Computed properties of CsRbY2Cd2N4 (P222)

This crystal was modelled from RbYCdN2 (P-4m2; itself a randomly generated crystal) by rearranging the Y and Cd atoms into a pattern of space group P222, then replacing 50% of the Rb by Cs in an ordered pattern.

Method
VASP relaxed the cell in PBEsol, with PBE PAW potentials (N, Rb_sv, Y_sv, Cd, Cs_sv), a 520 eV cutoff, Gaussian smearing of 0.02 eV. That geometry also served for the hybrid r2SCANh (VASP). A copy was also relaxed with the machine-learned potential MACE-MPA-0.

Computing times, on virtual CPUs of a shared server
Method | k-points | One run
PBEsol (VASP) | 5×4×4 | 5.1 min on 1 CPU
LAK (VASP) | 5×4×4 | 6.1 min on 2 CPUs
r2SCANh (VASP) | 3×3×2 | 4.2 min on 8 CPUs
MACE-MPA-0 | n/a | under 1 s on 1 CPU
One run is the wall time to compute the 10-atom cell from scratch, at fixed geometry with those k-points, plus any analysis of its bands, orbitals and charges, which differs between methods.

A machine-learned potential finds that this structure, once disturbed, distorts and gains at least 141 meV per atom.

Structure
{"space_group": "P222 (No. 16)", "abc_angstrom": [5.905, 6.142, 6.783], "angles": [90, 90, 90], "sites": [["N", "4u", 0.2356, 0.7496, 0.1332], ["Cs", "1d", 0, 0, 0.5], ["Rb", "1h", 0.5, 0.5, 0.5], ["Y", "1c", 0, 0.5, 0], ["Cd", "1b", 0.5, 0, 0], ["Y", "1a", 0, 0, 0], ["Cd", "1e", 0.5, 0.5, 0]]}

Properties
Method | Band gap (eV) | Formation energy (eV/atom) | Volume per atom (Å³) | Harmonic-mean electron mass (m_e)
PBEsol | 0.33 | −0.296 | 24.60 | 0.278
r2SCANh | 1.14 | n/a | n/a | n/a
MACE-MPA-0 | n/a | −0.224 | 25.65 | n/a

In PBEsol the gap is nearly direct in this ordered cell; the valence edge is mainly N p. Local-orbital optB88-vdW in the program SIESTA disagrees on the formation energy, giving −0.570 eV/atom.

Stability
At 0 K, PBEsol finds it unstable, with imaginary vibration at the zone centre (down to 36i cm⁻¹).